Relaxed structures from a DFT study of an adlayer of atomic B on Pt(111)

They can include metastable forms and reference structures, such as a clean host or a free molecule. Learned potentials proposed many of the starting structures, and made any amorphous part.

A slab (B15Pt76), relaxed in rev-vdW-DF2 with the first 38 atoms held:
91
Lattice="12.1874 0 0 -6.0937 10.5546 0 0 0 22.5" pbc="T T F"
Pt 0 0 6
Pt 4.811 0.555 6
Pt 9.622 1.111 6
Pt 2.245 1.667 6
Pt 7.056 2.222 6
Pt -0.321 2.777 6
Pt 4.49 3.333 6
Pt 9.301 3.889 6
Pt 1.924 4.444 6
Pt 6.735 5 6
Pt -0.641 5.555 6
Pt 4.169 6.111 6
Pt -3.207 6.666 6
Pt 1.604 7.222 6
Pt 6.414 7.777 6
Pt -0.962 8.333 6
Pt 3.849 8.888 6
Pt -3.528 9.444 6
Pt 1.283 9.999 6
Pt 3.207 0.37 8.283
Pt 8.018 0.926 8.283
Pt 0.641 1.481 8.283
Pt 5.452 2.037 8.283
Pt 10.263 2.592 8.283
Pt 2.886 3.148 8.283
Pt 7.697 3.703 8.283
Pt 0.321 4.259 8.283
Pt 5.132 4.814 8.283
Pt -2.245 5.37 8.283
Pt 2.566 5.925 8.283
Pt 7.377 6.481 8.283
Pt 0 7.036 8.283
Pt 4.811 7.592 8.283
Pt -2.566 8.147 8.283
Pt 2.245 8.703 8.283
Pt -5.132 9.258 8.283
Pt -0.321 9.814 8.283
Pt 4.49 10.369 8.283
Pt -1.218 4.087 10.52
Pt 1.01 5.761 10.497
Pt 3.229 7.356 10.528
Pt 5.445 8.999 10.507
Pt 1.599 0.192 10.573
Pt 6.385 0.731 10.649
Pt 11.242 1.327 10.62
Pt 3.809 1.837 10.553
Pt 8.346 5.168 10.574
Pt -4.197 7.967 10.58
Pt 0.597 8.557 10.613
Pt -2 9.604 10.563
Pt 8.681 2.423 10.726
Pt 6.14 3.459 10.693
Pt 3.547 4.619 10.747
Pt 5.77 6.206 10.657
Pt -1.608 6.849 10.658
Pt 2.865 10.222 10.668
Pt 1.32 3.002 10.755
B 9.695 1.138 12.013
B 5.907 1.991 12.218
B 5.174 4.874 12.182
B 1.768 9.26 12.173
B 2.589 3.617 12.35
Pt 6.047 10.359 12.723
Pt 4.456 0.459 12.816
Pt 0.004 4.962 12.842
B -1.334 6.399 12.763
Pt 6.304 7.715 12.845
Pt 9.599 4.049 12.859
Pt -3.356 6.66 12.92
Pt 1.54 7.186 12.891
Pt 3.82 8.781 12.898
Pt -1.057 8.405 13.046
Pt 2.023 1.584 13.208
Pt -0.57 2.425 13.323
Pt 7.014 4.337 13.347
Pt 4.418 3.144 13.378
B 3.346 7.029 13.8
B 8.491 2.761 13.899
B 1.118 3.268 14.034
Pt 2.344 4.851 14.043
Pt 9.475 0.899 14.091
Pt 6.726 1.681 14.084
Pt 4.861 5.754 14.113
Pt -3.786 9.402 14.071
Pt 1.463 9.613 14.164
B 7.013 6.151 14.287
B 7.715 7.597 14.516
B -0.399 10.262 14.462
B 0.903 0.208 14.623
B 11.52 0.731 14.564
B -1.9 9.669 14.607

A slab (B15Pt76), relaxed in rev-vdW-DF2 with the first 38 atoms held:
91
Lattice="12.1874 0 0 -6.0937 10.5546 0 0 0 22.5" pbc="T T F"
Pt 0 0 6
Pt 4.811 0.555 6
Pt 9.622 1.111 6
Pt 2.245 1.667 6
Pt 7.056 2.222 6
Pt -0.321 2.777 6
Pt 4.49 3.333 6
Pt 9.301 3.889 6
Pt 1.924 4.444 6
Pt 6.735 5 6
Pt -0.641 5.555 6
Pt 4.169 6.111 6
Pt -3.207 6.666 6
Pt 1.604 7.222 6
Pt 6.414 7.777 6
Pt -0.962 8.333 6
Pt 3.849 8.888 6
Pt -3.528 9.444 6
Pt 1.283 9.999 6
Pt 3.207 0.37 8.283
Pt 8.018 0.926 8.283
Pt 0.641 1.481 8.283
Pt 5.452 2.037 8.283
Pt 10.263 2.592 8.283
Pt 2.886 3.148 8.283
Pt 7.697 3.703 8.283
Pt 0.321 4.259 8.283
Pt 5.132 4.814 8.283
Pt -2.245 5.37 8.283
Pt 2.566 5.925 8.283
Pt 7.377 6.481 8.283
Pt 0 7.036 8.283
Pt 4.811 7.592 8.283
Pt -2.566 8.147 8.283
Pt 2.245 8.703 8.283
Pt -5.132 9.258 8.283
Pt -0.321 9.814 8.283
Pt 4.49 10.369 8.283
Pt 11.205 1.347 10.504
Pt 5.424 9.049 10.495
Pt -1.954 9.682 10.534
Pt 3.803 1.851 10.646
Pt -1.258 4.113 10.562
Pt 3.569 4.644 10.562
Pt 8.333 5.249 10.601
Pt 0.951 5.721 10.61
Pt -4.104 8.014 10.59
Pt 0.576 8.452 10.594
Pt 2.838 10.133 10.647
Pt 1.548 0.189 10.67
Pt 6.367 0.78 10.659
Pt 8.659 2.369 10.703
Pt 1.288 2.955 10.653
Pt 6.125 3.523 10.685
Pt -1.627 6.847 10.66
Pt 3.185 7.36 10.681
Pt 5.773 6.314 10.79
B 9.628 0.997 11.978
B 2.898 3.194 12.023
B 6.841 4.955 12.022
B 5.591 2.09 12.154
B 1.896 8.069 12.192
Pt 11.447 0.014 12.81
Pt 9.408 4.031 12.761
Pt 6.508 8.134 12.768
Pt 1.037 9.944 12.843
Pt -1.997 8.562 12.87
Pt -0.436 2.802 12.977
Pt 2.454 5.252 12.968
Pt -0.541 5.608 13.035
Pt 4.335 0.734 13.247
Pt 3.58 8.603 13.342
Pt 4.58 3.489 13.464
Pt -4.172 10.284 13.503
B 0.85 4.206 13.674
Pt 5.004 6.169 13.693
B -3.889 8.185 13.75
Pt 2.112 2.514 13.898
Pt 9.169 0.917 14.043
B 8.438 2.827 14.013
Pt 7.102 4.598 14.037
Pt 6.595 1.895 14.143
B 7.158 6.693 14.063
Pt 1.226 7.375 14.14
B 0.555 1.083 14.248
Pt -2.923 6.399 14.216
B -0.941 7.278 14.182
B 3.214 6.803 14.251
B -0.325 8.893 14.389
B 11.124 1.353 14.458
B -0.305 10.514 14.452

A slab (B19Pt76), relaxed in rev-vdW-DF2 with the first 38 atoms held:
95
Lattice="12.1874 0 0 -6.0937 10.5546 0 0 0 22.5" pbc="T T F"
Pt 0 0 6
Pt 4.811 0.555 6
Pt 9.622 1.111 6
Pt 2.245 1.667 6
Pt 7.056 2.222 6
Pt -0.321 2.777 6
Pt 4.49 3.333 6
Pt 9.301 3.889 6
Pt 1.924 4.444 6
Pt 6.735 5 6
Pt -0.641 5.555 6
Pt 4.169 6.111 6
Pt -3.207 6.666 6
Pt 1.604 7.222 6
Pt 6.414 7.777 6
Pt -0.962 8.333 6
Pt 3.849 8.888 6
Pt -3.528 9.444 6
Pt 1.283 9.999 6
Pt 3.207 0.37 8.283
Pt 8.018 0.926 8.283
Pt 0.641 1.481 8.283
Pt 5.452 2.037 8.283
Pt 10.263 2.592 8.283
Pt 2.886 3.148 8.283
Pt 7.697 3.703 8.283
Pt 0.321 4.259 8.283
Pt 5.132 4.814 8.283
Pt -2.245 5.37 8.283
Pt 2.566 5.925 8.283
Pt 7.377 6.481 8.283
Pt 0 7.036 8.283
Pt 4.811 7.592 8.283
Pt -2.566 8.147 8.283
Pt 2.245 8.703 8.283
Pt -5.132 9.258 8.283
Pt -0.321 9.814 8.283
Pt 4.49 10.369 8.283
Pt 1.055 5.801 10.434
Pt -1.246 4.086 10.514
Pt 1.6 0.159 10.609
Pt 6.408 0.72 10.629
Pt 11.191 1.26 10.569
Pt 3.799 1.806 10.593
Pt 1.36 2.972 10.576
Pt 6.207 3.496 10.617
Pt 8.38 5.209 10.633
Pt 5.801 6.295 10.617
Pt -1.601 6.854 10.607
Pt 3.222 7.426 10.629
Pt -4.157 7.97 10.649
Pt 5.458 9.075 10.565
Pt -1.969 9.588 10.589
Pt 2.846 10.205 10.627
Pt 8.683 2.405 10.699
Pt 0.639 8.543 10.744
Pt 3.548 4.698 10.753
B 6.199 1.995 12.175
B 10.062 2.056 12.186
B 2.682 3.013 12.171
B 5.132 5.164 12.16
B 1.887 9.27 12.238
Pt -0.161 5.362 12.626
Pt -0.106 2.679 12.798
Pt 6.118 10.485 12.837
Pt 4.572 0.485 12.856
Pt 6.328 7.784 12.857
Pt -1.128 8.238 12.947
Pt 4.701 3.265 13.005
Pt 3.872 8.965 12.991
Pt 9.736 3.984 13.152
Pt -3.265 6.612 13.168
Pt 7.155 4.542 13.264
Pt 1.638 7.298 13.377
Pt 2.363 4.667 13.538
B -1.375 6.349 13.94
B 3.567 7.251 13.985
Pt 9.55 1.237 14.064
Pt 2.586 1.97 14.052
Pt 6.672 1.9 14.213
B 8.369 2.991 14.198
Pt 4.85 5.77 14.165
Pt -3.798 9.62 14.208
B 6.936 6.325 14.322
Pt 1.619 9.84 14.28
B -0.61 1.254 14.36
B -4.432 7.759 14.525
B -1.797 9.672 14.488
B -0.298 10.524 14.504
B 1.024 0.711 14.564
B 0.216 5.689 14.738
B 0.701 4.098 14.816
B 0.647 2.423 14.859
B -0.092 7.307 14.887
B -0.276 8.913 14.978

A slab (B19Pt76), relaxed in rev-vdW-DF2 with the first 38 atoms held:
95
Lattice="12.1874 0 0 -6.0937 10.5546 0 0 0 22.5" pbc="T T F"
Pt 0 0 6
Pt 4.811 0.555 6
Pt 9.622 1.111 6
Pt 2.245 1.667 6
Pt 7.056 2.222 6
Pt -0.321 2.777 6
Pt 4.49 3.333 6
Pt 9.301 3.889 6
Pt 1.924 4.444 6
Pt 6.735 5 6
Pt -0.641 5.555 6
Pt 4.169 6.111 6
Pt -3.207 6.666 6
Pt 1.604 7.222 6
Pt 6.414 7.777 6
Pt -0.962 8.333 6
Pt 3.849 8.888 6
Pt -3.528 9.444 6
Pt 1.283 9.999 6
Pt 3.207 0.37 8.283
Pt 8.018 0.926 8.283
Pt 0.641 1.481 8.283
Pt 5.452 2.037 8.283
Pt 10.263 2.592 8.283
Pt 2.886 3.148 8.283
Pt 7.697 3.703 8.283
Pt 0.321 4.259 8.283
Pt 5.132 4.814 8.283
Pt -2.245 5.37 8.283
Pt 2.566 5.925 8.283
Pt 7.377 6.481 8.283
Pt 0 7.036 8.283
Pt 4.811 7.592 8.283
Pt -2.566 8.147 8.283
Pt 2.245 8.703 8.283
Pt -5.132 9.258 8.283
Pt -0.321 9.814 8.283
Pt 4.49 10.369 8.283
Pt 1.05 5.767 10.536
Pt -1.629 6.858 10.547
Pt 5.461 9.154 10.525
Pt 2.833 10.261 10.498
Pt 1.593 0.202 10.582
Pt 3.821 1.745 10.634
Pt 1.344 2.961 10.576
Pt 6.143 3.464 10.568
Pt -1.257 4.087 10.598
Pt 8.322 5.167 10.637
Pt 5.835 6.311 10.602
Pt -4.209 8.03 10.608
Pt -1.982 9.598 10.575
Pt 11.155 1.347 10.65
Pt 3.549 4.638 10.655
Pt 3.324 7.387 10.677
Pt 0.631 8.502 10.651
Pt 6.39 0.655 10.904
Pt 8.634 2.412 10.925
B 5.224 4.909 11.96
B -2.308 5.353 12.041
B 2.717 2.874 12.147
B 1.58 9.719 12.089
B 6.843 2.239 12.16
B 10.136 2.229 12.371
Pt 0.088 0.036 12.787
B 3.846 7.28 12.767
Pt 3.775 9.366 12.848
Pt -0.002 2.851 12.907
Pt -0.37 5.665 12.88
Pt 6.054 7.92 12.916
Pt -1.285 8.217 12.851
Pt 4.426 0.386 13.001
Pt 4.704 3.123 12.986
Pt -3.594 6.792 12.969
Pt 1.74 7.388 12.963
Pt 2.261 4.705 13.299
Pt 7.2 4.429 13.438
Pt 9.87 3.938 13.682
Pt 4.732 5.736 13.795
Pt 2.539 2.003 14.099
Pt 9.505 1.23 14.165
Pt 6.66 1.759 14.196
B 6.784 6.318 14.242
Pt -3.878 9.51 14.25
Pt 1.492 9.757 14.186
B -0.644 1.274 14.327
B 8.264 2.945 14.463
B -1.861 9.416 14.517
B 1.023 0.639 14.585
B 7.478 7.761 14.621
B -0.417 10.343 14.575
B 0.366 7.093 14.679
B 0.65 5.49 14.825
B -0.302 8.61 14.757
B 0.842 3.874 14.9
B 0.604 2.267 15.005

A slab (B19Pt76), relaxed in rev-vdW-DF2 with the first 38 atoms held:
95
Lattice="12.1874 0 0 -6.0937 10.5546 0 0 0 22.5" pbc="T T F"
Pt 0 0 6
Pt 4.811 0.555 6
Pt 9.622 1.111 6
Pt 2.245 1.667 6
Pt 7.056 2.222 6
Pt -0.321 2.777 6
Pt 4.49 3.333 6
Pt 9.301 3.889 6
Pt 1.924 4.444 6
Pt 6.735 5 6
Pt -0.641 5.555 6
Pt 4.169 6.111 6
Pt -3.207 6.666 6
Pt 1.604 7.222 6
Pt 6.414 7.777 6
Pt -0.962 8.333 6
Pt 3.849 8.888 6
Pt -3.528 9.444 6
Pt 1.283 9.999 6
Pt 3.207 0.37 8.283
Pt 8.018 0.926 8.283
Pt 0.641 1.481 8.283
Pt 5.452 2.037 8.283
Pt 10.263 2.592 8.283
Pt 2.886 3.148 8.283
Pt 7.697 3.703 8.283
Pt 0.321 4.259 8.283
Pt 5.132 4.814 8.283
Pt -2.245 5.37 8.283
Pt 2.566 5.925 8.283
Pt 7.377 6.481 8.283
Pt 0 7.036 8.283
Pt 4.811 7.592 8.283
Pt -2.566 8.147 8.283
Pt 2.245 8.703 8.283
Pt -5.132 9.258 8.283
Pt -0.321 9.814 8.283
Pt 4.49 10.369 8.283
Pt 1.649 0.16 10.493
Pt -1.245 4.072 10.491
Pt 1.03 5.785 10.489
Pt 5.466 9.078 10.546
Pt 6.412 0.723 10.626
Pt 11.189 1.238 10.603
Pt 3.815 1.804 10.606
Pt 8.646 2.395 10.636
Pt 1.341 2.965 10.634
Pt 6.179 3.524 10.64
Pt 8.341 5.254 10.579
Pt 5.789 6.319 10.638
Pt -1.604 6.866 10.582
Pt -1.932 9.572 10.592
Pt 2.845 10.198 10.609
Pt 3.536 4.715 10.694
Pt -4.135 7.972 10.671
Pt 3.189 7.439 10.822
Pt 0.654 8.551 10.756
B 6.117 2.018 12.157
B 9.943 1.995 12.169
B 2.703 2.673 12.198
B 4.996 5.25 12.182
B 2.256 8.894 12.178
Pt -0.409 5.416 12.658
Pt 0.443 0.041 12.774
Pt -0.301 2.73 12.833
Pt 9.37 4.09 12.813
Pt 6.373 7.864 12.828
Pt 4.624 0.434 12.866
Pt 4.646 3.34 13.009
Pt -1.018 8.209 12.969
Pt 4.175 9.548 13.051
Pt 2.1 4.397 13.316
Pt -3.274 6.779 13.409
Pt 1.695 7.093 13.42
Pt 6.903 4.904 13.503
B 3.523 7.89 13.891
Pt 4.392 6.056 14.049
Pt 9.474 1.402 14.1
Pt 2.622 1.84 14.143
B 8.186 3.189 14.109
B -1.408 6.441 14.129
Pt 6.613 1.943 14.184
Pt 1.767 9.72 14.186
B -0.625 1.152 14.256
Pt -3.707 9.532 14.363
B -0.134 10.468 14.419
B -1.669 9.642 14.544
B 6.348 6.623 14.578
B 1.017 0.652 14.682
B 7.583 7.734 14.697
B 0.628 2.368 14.841
B 0.566 4.034 14.798
B 0.131 5.639 14.762
B 0.029 7.285 14.945
B -0.12 8.901 14.991

A slab (B19Pt76), relaxed in rev-vdW-DF2 with the first 38 atoms held:
95
Lattice="12.1874 0 0 -6.0937 10.5546 0 0 0 22.5" pbc="T T F"
Pt 0 0 6
Pt 4.811 0.555 6
Pt 9.622 1.111 6
Pt 2.245 1.667 6
Pt 7.056 2.222 6
Pt -0.321 2.777 6
Pt 4.49 3.333 6
Pt 9.301 3.889 6
Pt 1.924 4.444 6
Pt 6.735 5 6
Pt -0.641 5.555 6
Pt 4.169 6.111 6
Pt -3.207 6.666 6
Pt 1.604 7.222 6
Pt 6.414 7.777 6
Pt -0.962 8.333 6
Pt 3.849 8.888 6
Pt -3.528 9.444 6
Pt 1.283 9.999 6
Pt 3.207 0.37 8.283
Pt 8.018 0.926 8.283
Pt 0.641 1.481 8.283
Pt 5.452 2.037 8.283
Pt 10.263 2.592 8.283
Pt 2.886 3.148 8.283
Pt 7.697 3.703 8.283
Pt 0.321 4.259 8.283
Pt 5.132 4.814 8.283
Pt -2.245 5.37 8.283
Pt 2.566 5.925 8.283
Pt 7.377 6.481 8.283
Pt 0 7.036 8.283
Pt 4.811 7.592 8.283
Pt -2.566 8.147 8.283
Pt 2.245 8.703 8.283
Pt -5.132 9.258 8.283
Pt -0.321 9.814 8.283
Pt 4.49 10.369 8.283
Pt 6.453 0.703 10.541
Pt 0.987 5.763 10.541
Pt 1.562 0.229 10.559
Pt 11.231 1.283 10.631
Pt 3.831 1.871 10.603
Pt 1.328 2.981 10.648
Pt -1.286 4.134 10.59
Pt 8.383 5.245 10.584
Pt 5.811 6.306 10.613
Pt -4.079 7.988 10.556
Pt 0.641 8.526 10.552
Pt -1.907 9.63 10.594
Pt 8.672 2.41 10.699
Pt 6.132 3.508 10.671
Pt 3.543 4.66 10.694
Pt -1.57 6.883 10.723
Pt 5.478 9.09 10.684
Pt 2.928 10.198 10.683
Pt 3.199 7.422 10.826
B 6.982 2.074 11.96
B 10.274 2.548 12.011
B 2.941 2.963 12.143
B 5.168 4.833 12.052
B 4.827 7.659 12.145
B 2.031 8.937 12.056
Pt 4.89 0.65 12.763
Pt -3.524 9.876 12.833
Pt -0.109 3.302 12.914
Pt 6.926 7.582 12.922
Pt -0.127 6.025 13
Pt -0.168 8.795 13.134
Pt 0.033 0.407 13.174
Pt -2.519 4.797 13.15
Pt 6.983 4.629 13.306
Pt 2.282 4.698 13.269
Pt 4.617 6.07 13.638
Pt 2.287 7.403 13.559
Pt 4.58 3.32 13.739
B 8.228 6.171 13.681
Pt 2.29 10.174 13.75
Pt 4.606 8.857 13.845
Pt 2.308 1.88 13.934
Pt -2.525 7.588 13.854
Pt 9.955 1.767 13.954
Pt 7.066 1.931 13.969
B 8.592 3.307 13.965
B 6.607 9.302 14.296
B -0.044 1.91 14.523
B -4.069 8.727 14.497
B 4.216 1.403 14.633
B -0.661 7.313 14.579
B 5.497 0.407 14.905
B 0.844 3.247 14.945
B 1.021 4.865 15.018
B 0.812 6.484 15.018
B 0.562 9.804 15.031
B 0.869 8.181 15.07

A slab (B21Pt76), relaxed in rev-vdW-DF2 with the first 38 atoms held:
97
Lattice="12.1874 0 0 -6.0937 10.5546 0 0 0 22.5" pbc="T T F"
Pt 0 0 6
Pt 4.811 0.555 6
Pt 9.622 1.111 6
Pt 2.245 1.667 6
Pt 7.056 2.222 6
Pt -0.321 2.777 6
Pt 4.49 3.333 6
Pt 9.301 3.889 6
Pt 1.924 4.444 6
Pt 6.735 5 6
Pt -0.641 5.555 6
Pt 4.169 6.111 6
Pt -3.207 6.666 6
Pt 1.604 7.222 6
Pt 6.414 7.777 6
Pt -0.962 8.333 6
Pt 3.849 8.888 6
Pt -3.528 9.444 6
Pt 1.283 9.999 6
Pt 3.207 0.37 8.283
Pt 8.018 0.926 8.283
Pt 0.641 1.481 8.283
Pt 5.452 2.037 8.283
Pt 10.263 2.592 8.283
Pt 2.886 3.148 8.283
Pt 7.697 3.703 8.283
Pt 0.321 4.259 8.283
Pt 5.132 4.814 8.283
Pt -2.245 5.37 8.283
Pt 2.566 5.925 8.283
Pt 7.377 6.481 8.283
Pt 0 7.036 8.283
Pt 4.811 7.592 8.283
Pt -2.566 8.147 8.283
Pt 2.245 8.703 8.283
Pt -5.132 9.258 8.283
Pt -0.321 9.814 8.283
Pt 4.49 10.369 8.283
Pt 6.469 0.747 10.511
Pt -1.317 4.067 10.48
Pt 0.949 5.743 10.541
Pt -4.069 7.976 10.477
Pt 5.463 9.115 10.544
Pt 1.645 0.186 10.557
Pt 11.156 1.323 10.56
Pt 3.791 1.899 10.56
Pt 6.112 3.562 10.619
Pt 8.356 5.21 10.649
Pt -1.601 6.926 10.566
Pt 0.625 8.564 10.629
Pt 1.288 2.973 10.659
Pt 5.813 6.299 10.729
Pt 3.199 7.428 10.719
Pt -1.909 9.683 10.705
Pt 3.534 4.682 10.887
Pt 2.858 10.181 10.86
Pt 8.605 2.458 10.97
B 4.016 8.835 12.006
B 9.754 1.14 12.109
B 6.687 2.172 12.088
B 2.822 2.929 12.101
B 4.86 5.479 12.33
B 8.862 5.392 12.589
Pt 6.742 8.084 12.649
Pt 4.975 0.96 12.722
Pt -1.065 5.384 12.705
Pt 0.168 0.121 12.771
Pt -0.376 2.805 12.802
Pt 1.388 7.12 12.836
Pt -0.693 8.861 13.201
Pt -2.868 7.327 13.336
Pt 5.273 3.712 13.387
Pt 2.173 4.596 13.392
Pt 9.163 3.646 13.746
Pt 7.321 1.634 14.027
Pt 4.518 8.862 14.045
Pt 1.885 9.566 13.97
Pt 9.911 0.934 14.12
Pt 3.002 2.136 14.076
Pt 7.289 5.654 14.078
B -0.838 7.036 14.121
B 2.897 7.63 14.065
Pt -3.434 9.877 14.131
B 1.385 0.888 14.29
B 7.104 3.648 14.301
B 0.638 5.865 14.258
Pt 4.405 6.173 14.251
B -4.463 8.031 14.544
B 0.074 10.446 14.515
B -0.222 1.343 14.555
B 0.302 4.213 14.628
B 6.12 7.393 14.573
B -1.56 10.422 14.578
B 0.991 2.58 14.712
B -0.677 2.826 15.144
B -0.788 5.621 15.06
B -1.565 4.204 15.175

A slab (B21Pt76), relaxed in rev-vdW-DF2 with the first 38 atoms held:
97
Lattice="12.1874 0 0 -6.0937 10.5546 0 0 0 22.5" pbc="T T F"
Pt 0 0 6
Pt 4.811 0.555 6
Pt 9.622 1.111 6
Pt 2.245 1.667 6
Pt 7.056 2.222 6
Pt -0.321 2.777 6
Pt 4.49 3.333 6
Pt 9.301 3.889 6
Pt 1.924 4.444 6
Pt 6.735 5 6
Pt -0.641 5.555 6
Pt 4.169 6.111 6
Pt -3.207 6.666 6
Pt 1.604 7.222 6
Pt 6.414 7.777 6
Pt -0.962 8.333 6
Pt 3.849 8.888 6
Pt -3.528 9.444 6
Pt 1.283 9.999 6
Pt 3.207 0.37 8.283
Pt 8.018 0.926 8.283
Pt 0.641 1.481 8.283
Pt 5.452 2.037 8.283
Pt 10.263 2.592 8.283
Pt 2.886 3.148 8.283
Pt 7.697 3.703 8.283
Pt 0.321 4.259 8.283
Pt 5.132 4.814 8.283
Pt -2.245 5.37 8.283
Pt 2.566 5.925 8.283
Pt 7.377 6.481 8.283
Pt 0 7.036 8.283
Pt 4.811 7.592 8.283
Pt -2.566 8.147 8.283
Pt 2.245 8.703 8.283
Pt -5.132 9.258 8.283
Pt -0.321 9.814 8.283
Pt 4.49 10.369 8.283
Pt -1.312 4.094 10.501
Pt 5.797 6.227 10.528
Pt -1.618 6.926 10.53
Pt 5.487 9.141 10.506
Pt 1.656 0.178 10.568
Pt 6.476 0.716 10.569
Pt 11.214 1.293 10.586
Pt 3.813 1.853 10.595
Pt 1.286 2.966 10.638
Pt 6.146 3.511 10.607
Pt 8.357 5.212 10.642
Pt 0.93 5.806 10.557
Pt -4.136 7.989 10.551
Pt 0.637 8.573 10.598
Pt -1.904 9.669 10.71
Pt 3.518 4.657 10.778
Pt 8.659 2.447 10.907
Pt 3.244 7.408 10.886
Pt 2.897 10.157 10.927
B 9.795 1.186 12.114
B 6.841 2.177 12.074
B 2.882 3.01 12.052
B 4.169 8.877 12.08
B 4.534 5.906 12.17
B 8.836 5.643 12.57
Pt 6.259 7.774 12.648
Pt -0.452 2.849 12.739
Pt -1.121 5.552 12.766
Pt 5.078 1.289 12.868
Pt 1.278 7.319 12.884
Pt 0.422 0.117 12.95
Pt 1.796 4.689 13.068
Pt -2.946 7.647 13.109
Pt 5.179 4.066 13.188
Pt -0.717 9.129 13.213
B -4.481 8.947 13.334
Pt 9.155 3.85 13.69
Pt 1.923 9.788 13.867
Pt 7.284 5.803 13.98
B -0.634 7.224 14.009
Pt 9.989 1.159 14.134
Pt 7.425 1.876 14.084
Pt 3.042 2.593 14.11
Pt 4.49 9.123 14.099
Pt -3.198 10.4 14.086
B 6.981 3.854 14.151
Pt 4.386 6.376 14.207
B 2.859 7.94 14.23
B 1.478 1.27 14.379
B 6.361 0.109 14.604
B -0.156 1.547 14.618
B 0.927 2.902 14.627
B 0.118 4.446 14.557
B 2.368 6.259 14.586
B 4.766 0.024 14.702
B 0.806 6.086 14.859
B -0.779 3.029 15.07
B -1.648 4.457 15.133
B -0.823 5.862 15.059

A slab (B21Pt76), relaxed in rev-vdW-DF2 with the first 38 atoms held:
97
Lattice="12.1874 0 0 -6.0937 10.5546 0 0 0 22.5" pbc="T T F"
Pt 0 0 6
Pt 4.811 0.555 6
Pt 9.622 1.111 6
Pt 2.245 1.667 6
Pt 7.056 2.222 6
Pt -0.321 2.777 6
Pt 4.49 3.333 6
Pt 9.301 3.889 6
Pt 1.924 4.444 6
Pt 6.735 5 6
Pt -0.641 5.555 6
Pt 4.169 6.111 6
Pt -3.207 6.666 6
Pt 1.604 7.222 6
Pt 6.414 7.777 6
Pt -0.962 8.333 6
Pt 3.849 8.888 6
Pt -3.528 9.444 6
Pt 1.283 9.999 6
Pt 3.207 0.37 8.283
Pt 8.018 0.926 8.283
Pt 0.641 1.481 8.283
Pt 5.452 2.037 8.283
Pt 10.263 2.592 8.283
Pt 2.886 3.148 8.283
Pt 7.697 3.703 8.283
Pt 0.321 4.259 8.283
Pt 5.132 4.814 8.283
Pt -2.245 5.37 8.283
Pt 2.566 5.925 8.283
Pt 7.377 6.481 8.283
Pt 0 7.036 8.283
Pt 4.811 7.592 8.283
Pt -2.566 8.147 8.283
Pt 2.245 8.703 8.283
Pt -5.132 9.258 8.283
Pt -0.321 9.814 8.283
Pt 4.49 10.369 8.283
Pt 1.663 0.187 10.536
Pt 11.156 1.3 10.536
Pt -1.324 4.081 10.502
Pt -1.59 6.888 10.51
Pt -4.146 8.004 10.484
Pt 6.447 0.74 10.552
Pt 3.824 1.85 10.555
Pt 1.292 2.963 10.628
Pt 6.113 3.55 10.609
Pt 0.954 5.776 10.551
Pt 0.625 8.573 10.64
Pt 5.48 9.115 10.562
Pt 8.346 5.201 10.653
Pt 5.807 6.295 10.659
Pt 3.195 7.453 10.71
Pt 3.554 4.678 10.825
Pt -1.912 9.618 10.811
Pt 2.853 10.221 10.871
Pt 8.591 2.467 11.01
B 3.989 8.873 11.992
B 9.783 1.205 12.143
B 6.639 2.182 12.123
B 2.863 2.863 12.055
B 4.824 5.538 12.277
B 8.918 5.422 12.585
Pt -0.468 2.773 12.735
Pt 0.254 0.114 12.768
Pt 4.938 0.963 12.801
Pt -1.064 5.43 12.802
Pt 6.529 7.98 12.781
Pt 1.427 7.192 12.859
Pt -2.875 7.479 12.859
Pt 1.9 4.532 13.051
Pt 5.307 3.785 13.343
Pt -0.68 8.852 13.373
Pt 9.111 3.738 13.821
Pt 4.455 9.068 13.968
Pt 7.255 1.754 14.095
Pt 2.954 2.248 14.066
Pt 7.366 5.824 14.057
B -0.325 6.984 14.095
Pt 1.842 9.658 14.085
Pt 9.846 1.073 14.189
Pt 4.602 6.321 14.161
B 2.945 7.778 14.205
Pt -3.437 9.899 14.177
B 1.391 0.92 14.323
B -4.266 7.983 14.265
B 7.069 3.797 14.373
B -0.26 1.305 14.511
B 2.582 6.059 14.521
B 6.137 0 14.584
B 0.232 4.161 14.594
B 0.904 2.566 14.702
B -1.568 10.334 14.686
B 1.05 5.737 14.855
B -0.813 2.811 15.018
B -1.533 4.316 15.145
B -0.593 5.638 15.102
